Relaxed structures from a DFT study of NO adsorbed on 4H-SiC(0001), with one H on each top Si atom

They can include metastable forms and reference structures, such as a clean host or a free molecule. Learned potentials proposed many of the starting structures, and made any amorphous part.

A slab (C48H24NOSi48, net moment 1 μB), relaxed in r2SCAN+rVV10 with the first 36 atoms held:
122
Lattice="10.6518 0 0 -5.3259 9.2248 0 0 0 28" pbc="T T F"
H 0 0 5
H 5.326 0 5
H 2.663 1.537 5
H 7.989 1.537 5
H 0 3.075 5
H 5.326 3.075 5
H -2.663 4.612 5
H 2.663 4.612 5
H 0 6.15 5
H 5.326 6.15 5
H -2.663 7.687 5
H 2.663 7.687 5
C 0 0 6.098
C 5.326 0 6.098
C 2.663 1.537 6.098
C 7.989 1.537 6.098
C 0 3.075 6.098
C 5.326 3.075 6.098
C -2.663 4.612 6.098
C 2.663 4.612 6.098
C 0 6.15 6.098
C 5.326 6.15 6.098
C -2.663 7.687 6.098
C 2.663 7.687 6.098
Si 3.551 0 6.729
Si 8.877 0 6.729
Si 0.888 1.537 6.729
Si 6.213 1.537 6.729
Si -1.775 3.075 6.729
Si 3.551 3.075 6.729
Si 0.888 4.612 6.729
Si 6.213 4.612 6.729
Si -1.775 6.15 6.729
Si 3.551 6.15 6.729
Si -4.438 7.687 6.729
Si 0.888 7.687 6.729
C 3.551 0 8.617
C 8.877 0 8.617
C 0.888 1.537 8.617
C 6.214 1.537 8.617
C -1.775 3.075 8.617
C 3.551 3.075 8.617
C 0.888 4.612 8.617
C 6.214 4.612 8.617
C -1.775 6.15 8.617
C 3.551 6.15 8.617
C -4.438 7.687 8.617
C 0.888 7.687 8.617
Si 0 0 9.246
Si 5.326 0 9.246
Si 2.663 1.537 9.246
Si 7.989 1.537 9.246
Si 0 3.075 9.246
Si 5.326 3.075 9.246
Si -2.663 4.612 9.246
Si 2.663 4.612 9.246
Si 0 6.15 9.246
Si 5.326 6.15 9.246
Si -2.663 7.687 9.246
Si 2.663 7.687 9.246
C 0 0 11.129
C 5.326 0 11.129
C 2.663 1.537 11.129
C 7.989 1.537 11.129
C 0 3.075 11.129
C 5.326 3.075 11.129
C -2.663 4.612 11.129
C 2.663 4.612 11.13
C 0 6.15 11.129
C 5.326 6.15 11.13
C -2.663 7.687 11.129
C 2.663 7.687 11.129
Si 1.776 0 11.764
Si 7.101 0 11.763
Si -0.887 1.537 11.763
Si 4.438 1.538 11.764
Si 1.776 3.075 11.764
Si 7.101 3.075 11.764
Si -0.887 4.612 11.764
Si 4.439 4.612 11.764
Si -3.55 6.15 11.764
Si 1.775 6.15 11.764
Si -0.888 7.687 11.763
Si 4.439 7.687 11.764
C 1.776 0 13.656
C 7.101 0 13.656
C -0.887 1.537 13.655
C 4.438 1.538 13.655
C 1.776 3.075 13.656
C 7.101 3.075 13.656
C -0.887 4.612 13.656
C 4.439 4.612 13.657
C -3.55 6.15 13.656
C 1.776 6.15 13.656
C -0.888 7.687 13.655
C 4.439 7.687 13.656
Si 0 0 14.272
Si 5.325 0 14.272
Si 2.663 1.538 14.273
Si 7.99 1.538 14.268
Si 0 3.075 14.273
Si 5.326 3.074 14.274
Si -2.663 4.612 14.274
Si 2.663 4.612 14.273
Si 5.326 6.15 14.273
Si 0 6.15 14.273
Si -2.663 7.687 14.273
Si 2.663 7.688 14.272
H 10.65 0.001 15.763
H 2.664 1.537 15.764
H 7.995 1.54 15.759
H -0.001 3.073 15.763
H 5.327 3.072 15.764
H -2.663 4.611 15.764
H 2.663 4.613 15.764
H 0 6.152 15.764
H 5.326 6.151 15.764
H -2.662 7.687 15.763
H 2.664 7.689 15.763
H -0.005 9.224 15.761
N 6.879 0.972 18.1
O 1.666 9.068 18.271

A slab (C48H24NOSi48, net moment 1 μB), relaxed in r2SCAN+rVV10 with the first 36 atoms held:
122
Lattice="10.6518 0 0 -5.3259 9.2248 0 0 0 28" pbc="T T F"
H 0 0 5
H 5.326 0 5
H 2.663 1.537 5
H 7.989 1.537 5
H 0 3.075 5
H 5.326 3.075 5
H -2.663 4.612 5
H 2.663 4.612 5
H 0 6.15 5
H 5.326 6.15 5
H -2.663 7.687 5
H 2.663 7.687 5
C 0 0 6.098
C 5.326 0 6.098
C 2.663 1.537 6.098
C 7.989 1.537 6.098
C 0 3.075 6.098
C 5.326 3.075 6.098
C -2.663 4.612 6.098
C 2.663 4.612 6.098
C 0 6.15 6.098
C 5.326 6.15 6.098
C -2.663 7.687 6.098
C 2.663 7.687 6.098
Si 3.551 0 6.729
Si 8.877 0 6.729
Si 0.888 1.537 6.729
Si 6.213 1.537 6.729
Si -1.775 3.075 6.729
Si 3.551 3.075 6.729
Si 0.888 4.612 6.729
Si 6.213 4.612 6.729
Si -1.775 6.15 6.729
Si 3.551 6.15 6.729
Si -4.438 7.687 6.729
Si 0.888 7.687 6.729
C 3.551 0 8.617
C 8.877 0 8.617
C 0.888 1.537 8.617
C 6.214 1.537 8.617
C -1.775 3.075 8.617
C 3.551 3.075 8.617
C 0.888 4.612 8.617
C 6.214 4.612 8.617
C -1.775 6.15 8.617
C 3.551 6.15 8.617
C -4.438 7.687 8.617
C 0.888 7.687 8.617
Si 0 0 9.246
Si 5.326 0 9.246
Si 2.663 1.538 9.246
Si 7.989 1.537 9.246
Si 0 3.075 9.246
Si 5.326 3.075 9.246
Si -2.663 4.612 9.246
Si 2.663 4.612 9.246
Si 0 6.15 9.246
Si 5.326 6.15 9.246
Si -2.663 7.687 9.246
Si 2.663 7.687 9.246
C 0 0 11.129
C 5.326 0 11.13
C 2.663 1.538 11.129
C 7.989 1.537 11.129
C 0 3.075 11.129
C 5.326 3.075 11.129
C -2.663 4.612 11.129
C 2.663 4.612 11.129
C 0 6.15 11.13
C 5.326 6.15 11.129
C -2.663 7.687 11.129
C 2.663 7.687 11.129
Si 1.776 0 11.763
Si 7.101 0 11.764
Si -0.888 1.538 11.763
Si 4.439 1.537 11.764
Si 1.776 3.075 11.764
Si 7.102 3.075 11.764
Si -0.888 4.612 11.764
Si 4.438 4.612 11.764
Si -3.55 6.15 11.763
Si 1.776 6.15 11.764
Si -0.887 7.687 11.764
Si 4.438 7.687 11.764
C 1.776 0 13.655
C 7.101 0 13.656
C -0.888 1.538 13.655
C 4.439 1.537 13.656
C 1.776 3.075 13.656
C 7.101 3.075 13.656
C -0.887 4.612 13.656
C 4.438 4.612 13.655
C -3.55 6.15 13.655
C 1.776 6.15 13.656
C -0.888 7.687 13.657
C 4.439 7.687 13.656
Si 0 0 14.268
Si 5.326 0 14.273
Si 2.663 1.537 14.272
Si 7.989 1.537 14.273
Si 0 3.075 14.273
Si 5.326 3.075 14.273
Si -2.663 4.612 14.273
Si 2.663 4.612 14.273
Si 0 6.15 14.273
Si 5.326 6.149 14.272
Si -2.663 7.687 14.272
Si 2.663 7.687 14.275
H 0.001 0.005 15.759
H 5.326 0 15.764
H 2.662 1.535 15.763
H 7.991 1.537 15.764
H 0 3.074 15.763
H 5.326 3.076 15.763
H -2.663 4.614 15.764
H 2.664 4.612 15.764
H 0 6.15 15.764
H 5.326 6.146 15.761
H -2.666 7.688 15.762
H 2.665 7.687 15.765
N 5.17 7.97 18.125
O 6.204 7.503 18.297

A slab (C48H24NOSi48, net moment 1 μB), relaxed in r2SCAN+rVV10 with the first 36 atoms held:
122
Lattice="10.6518 0 0 -5.3259 9.2248 0 0 0 28" pbc="T T F"
H 0 0 5
H 5.326 0 5
H 2.663 1.537 5
H 7.989 1.537 5
H 0 3.075 5
H 5.326 3.075 5
H -2.663 4.612 5
H 2.663 4.612 5
H 0 6.15 5
H 5.326 6.15 5
H -2.663 7.687 5
H 2.663 7.687 5
C 0 0 6.098
C 5.326 0 6.098
C 2.663 1.537 6.098
C 7.989 1.537 6.098
C 0 3.075 6.098
C 5.326 3.075 6.098
C -2.663 4.612 6.098
C 2.663 4.612 6.098
C 0 6.15 6.098
C 5.326 6.15 6.098
C -2.663 7.687 6.098
C 2.663 7.687 6.098
Si 3.551 0 6.729
Si 8.877 0 6.729
Si 0.888 1.537 6.729
Si 6.213 1.537 6.729
Si -1.775 3.075 6.729
Si 3.551 3.075 6.729
Si 0.888 4.612 6.729
Si 6.213 4.612 6.729
Si -1.775 6.15 6.729
Si 3.551 6.15 6.729
Si -4.438 7.687 6.729
Si 0.888 7.687 6.729
C 3.551 0 8.617
C 8.877 0 8.617
C 0.888 1.537 8.617
C 6.214 1.537 8.617
C -1.775 3.075 8.617
C 3.551 3.075 8.617
C 0.888 4.612 8.617
C 6.214 4.612 8.617
C -1.775 6.15 8.617
C 3.551 6.15 8.617
C -4.438 7.687 8.617
C 0.888 7.687 8.617
Si 0 0 9.246
Si 5.326 0 9.246
Si 2.663 1.537 9.246
Si 7.989 1.537 9.246
Si 0 3.075 9.246
Si 5.326 3.075 9.246
Si -2.663 4.612 9.246
Si 2.663 4.612 9.246
Si 0 6.15 9.246
Si 5.326 6.15 9.246
Si -2.663 7.687 9.246
Si 2.663 7.687 9.246
C 0 0 11.13
C 5.326 0 11.129
C 2.663 1.537 11.129
C 7.989 1.537 11.129
C 0 3.075 11.129
C 5.326 3.075 11.129
C -2.663 4.612 11.129
C 2.663 4.612 11.129
C 0 6.15 11.129
C 5.326 6.15 11.129
C -2.663 7.687 11.13
C 2.663 7.687 11.129
Si 1.776 0 11.764
Si 7.101 0 11.764
Si -0.887 1.537 11.764
Si 4.439 1.537 11.763
Si 1.775 3.075 11.763
Si 7.102 3.075 11.764
Si -0.888 4.612 11.764
Si 4.439 4.612 11.764
Si -3.55 6.15 11.764
Si 1.776 6.15 11.763
Si -0.887 7.687 11.764
Si 4.439 7.687 11.764
C 1.776 0 13.657
C 7.102 0 13.656
C -0.887 1.537 13.656
C 4.439 1.537 13.655
C 1.775 3.075 13.654
C 7.102 3.075 13.655
C -0.887 4.612 13.656
C 4.439 4.612 13.656
C -3.55 6.15 13.656
C 1.775 6.15 13.655
C -0.887 7.687 13.656
C 4.439 7.687 13.656
Si 0 0 14.273
Si 5.326 0 14.273
Si 2.664 1.538 14.272
Si 7.989 1.538 14.273
Si 0 3.075 14.272
Si 5.327 3.075 14.271
Si -2.663 4.612 14.273
Si 2.663 4.612 14.268
Si 0 6.15 14.273
Si 5.326 6.15 14.275
Si -2.663 7.687 14.273
Si 2.664 7.687 14.274
H 0 0 15.764
H 5.326 0.001 15.763
H 2.664 1.543 15.763
H 7.989 1.538 15.763
H 0.003 3.075 15.763
H 5.33 3.071 15.761
H -2.663 4.612 15.763
H 2.656 4.611 15.759
H 0.001 6.149 15.763
H 5.327 6.148 15.765
H -2.662 7.687 15.764
H 2.663 7.685 15.764
N 3.811 4.417 18.111
O 3.911 3.312 18.402

A slab (C48H24NOSi48, net moment 1 μB), relaxed in r2SCAN+rVV10 with the first 36 atoms held:
122
Lattice="10.6518 0 0 -5.3259 9.2248 0 0 0 28" pbc="T T F"
H 0 0 5
H 5.326 0 5
H 2.663 1.537 5
H 7.989 1.537 5
H 0 3.075 5
H 5.326 3.075 5
H -2.663 4.612 5
H 2.663 4.612 5
H 0 6.15 5
H 5.326 6.15 5
H -2.663 7.687 5
H 2.663 7.687 5
C 0 0 6.098
C 5.326 0 6.098
C 2.663 1.537 6.098
C 7.989 1.537 6.098
C 0 3.075 6.098
C 5.326 3.075 6.098
C -2.663 4.612 6.098
C 2.663 4.612 6.098
C 0 6.15 6.098
C 5.326 6.15 6.098
C -2.663 7.687 6.098
C 2.663 7.687 6.098
Si 3.551 0 6.729
Si 8.877 0 6.729
Si 0.888 1.537 6.729
Si 6.213 1.537 6.729
Si -1.775 3.075 6.729
Si 3.551 3.075 6.729
Si 0.888 4.612 6.729
Si 6.213 4.612 6.729
Si -1.775 6.15 6.729
Si 3.551 6.15 6.729
Si -4.438 7.687 6.729
Si 0.888 7.687 6.729
C 8.877 0.001 8.617
C 0.888 1.537 8.615
C 6.213 1.537 8.617
C -1.775 3.075 8.618
C 3.552 3.074 8.617
C 0.889 4.612 8.617
C 6.214 4.612 8.618
C -1.775 6.149 8.618
C 3.552 6.15 8.617
C -4.438 7.686 8.617
C 0.888 7.687 8.615
C -1.775 9.223 8.617
Si 0 0 9.244
Si 2.663 1.536 9.244
Si 7.988 1.538 9.247
Si 0.001 3.074 9.244
Si 5.327 3.075 9.248
Si -2.663 4.612 9.249
Si 2.665 4.612 9.246
Si 0.001 6.15 9.244
Si 5.327 6.149 9.248
Si -2.664 7.686 9.247
Si 2.663 7.687 9.244
Si 0 9.223 9.244
C 0 0.001 11.125
C 2.663 1.536 11.125
C 7.988 1.539 11.132
C 0.002 3.074 11.127
C 5.326 3.075 11.132
C -2.663 4.612 11.136
C 2.666 4.612 11.13
C 0.002 6.15 11.127
C 5.326 6.149 11.132
C -2.664 7.684 11.132
C 2.663 7.688 11.125
C 0 9.222 11.126
Si 1.775 -0.001 11.762
Si 7.101 -0.001 11.762
Si -0.887 1.537 11.763
Si 4.438 1.534 11.76
Si 1.779 3.073 11.761
Si 7.098 3.074 11.772
Si -0.881 4.612 11.757
Si 4.44 4.612 11.773
Si 1.779 6.15 11.76
Si 7.098 6.15 11.772
Si -0.887 7.687 11.763
Si 4.438 7.689 11.759
C 4.438 1.532 13.642
C 4.438 7.691 13.642
C 7.102 0.001 13.653
C -0.887 1.537 13.655
C 1.781 3.072 13.651
C 7.1 3.079 13.675
C -0.873 4.612 13.651
C 4.439 4.612 13.668
C 7.099 6.144 13.674
C 1.781 6.151 13.65
C -0.887 7.685 13.655
C -3.55 9.222 13.653
Si -2.641 4.612 14.235
Si 5.326 0.002 14.269
Si 2.668 1.533 14.267
Si 7.991 1.534 14.28
Si 0.01 3.067 14.263
Si 5.315 3.066 14.293
Si 2.663 4.612 14.275
Si 0.011 6.156 14.263
Si 5.315 6.157 14.293
Si -2.661 7.688 14.28
Si 2.668 7.69 14.267
Si 5.326 9.221 14.269
H 5.324 0.004 15.759
H 2.67 1.534 15.757
H 7.995 1.514 15.769
H 5.256 2.992 15.771
H 0.019 3.07 15.755
H 2.645 4.612 15.764
H 0.023 6.156 15.755
H 5.255 6.233 15.771
H -2.657 7.707 15.768
H 2.67 7.688 15.757
H 5.323 9.219 15.759
N -2.544 4.616 16.002
H -1.696 4.609 16.573
O 6.995 4.617 16.651

A slab (C48H24NOSi48, net moment 1 μB), relaxed in r2SCAN+rVV10 with the first 36 atoms held:
122
Lattice="10.6518 0 0 -5.3259 9.2248 0 0 0 28" pbc="T T F"
H 0 0 5
H 5.326 0 5
H 2.663 1.537 5
H 7.989 1.537 5
H 0 3.075 5
H 5.326 3.075 5
H -2.663 4.612 5
H 2.663 4.612 5
H 0 6.15 5
H 5.326 6.15 5
H -2.663 7.687 5
H 2.663 7.687 5
C 0 0 6.098
C 5.326 0 6.098
C 2.663 1.537 6.098
C 7.989 1.537 6.098
C 0 3.075 6.098
C 5.326 3.075 6.098
C -2.663 4.612 6.098
C 2.663 4.612 6.098
C 0 6.15 6.098
C 5.326 6.15 6.098
C -2.663 7.687 6.098
C 2.663 7.687 6.098
Si 3.551 0 6.729
Si 8.877 0 6.729
Si 0.888 1.537 6.729
Si 6.213 1.537 6.729
Si -1.775 3.075 6.729
Si 3.551 3.075 6.729
Si 0.888 4.612 6.729
Si 6.213 4.612 6.729
Si -1.775 6.15 6.729
Si 3.551 6.15 6.729
Si -4.438 7.687 6.729
Si 0.888 7.687 6.729
C 3.551 0 8.617
C 8.877 0 8.617
C 0.888 1.537 8.617
C 6.214 1.537 8.617
C -1.775 3.075 8.617
C 3.551 3.075 8.617
C 0.888 4.612 8.617
C 6.214 4.612 8.617
C -1.775 6.15 8.617
C 3.551 6.15 8.617
C -4.438 7.687 8.617
C 0.888 7.687 8.617
Si 0 0 9.246
Si 5.326 0 9.246
Si 2.663 1.537 9.246
Si 7.989 1.537 9.246
Si 0 3.075 9.246
Si 5.326 3.075 9.246
Si -2.663 4.612 9.246
Si 2.663 4.612 9.246
Si 0 6.15 9.246
Si 5.326 6.15 9.246
Si -2.663 7.687 9.246
Si 2.663 7.687 9.246
C 0 0 11.129
C 5.326 0 11.129
C 2.663 1.537 11.129
C 7.989 1.537 11.129
C 0 3.075 11.129
C 5.326 3.075 11.129
C -2.663 4.612 11.129
C 2.663 4.612 11.129
C 0 6.15 11.129
C 5.326 6.15 11.129
C -2.663 7.687 11.129
C 2.663 7.687 11.13
Si 1.775 0 11.764
Si 7.101 0 11.764
Si -0.887 1.537 11.764
Si 4.439 1.538 11.763
Si 1.775 3.075 11.763
Si 7.101 3.075 11.764
Si -0.887 4.612 11.764
Si 4.439 4.612 11.764
Si -3.55 6.15 11.764
Si 1.775 6.15 11.764
Si -0.887 7.687 11.763
Si 4.439 7.687 11.764
C 1.776 0 13.656
C 7.101 0 13.656
C -0.887 1.537 13.656
C 4.439 1.538 13.655
C 1.775 3.075 13.655
C 7.101 3.075 13.656
C -0.887 4.612 13.656
C 4.438 4.612 13.656
C -3.551 6.149 13.655
C 1.775 6.15 13.656
C -0.887 7.687 13.655
C 4.439 7.687 13.656
Si 0 0 14.275
Si 5.326 0 14.271
Si 2.663 1.538 14.269
Si 7.989 1.537 14.273
Si 0 3.075 14.273
Si 5.326 3.075 14.272
Si -2.663 4.612 14.273
Si 2.663 4.612 14.273
Si 0 6.15 14.273
Si 5.326 6.15 14.273
Si -2.663 7.687 14.272
Si 2.663 7.687 14.273
H 0.002 0 15.765
H 5.324 0.001 15.762
H 2.664 1.542 15.76
H 7.989 1.538 15.764
H 0.002 3.074 15.764
H 5.325 3.073 15.763
H -2.663 4.613 15.763
H 2.663 4.611 15.763
H 5.327 6.15 15.764
H -0.001 6.152 15.764
H -2.663 7.683 15.761
H 2.663 7.687 15.764
N 2.58 0.278 18.127
O -1.718 9.025 18.306
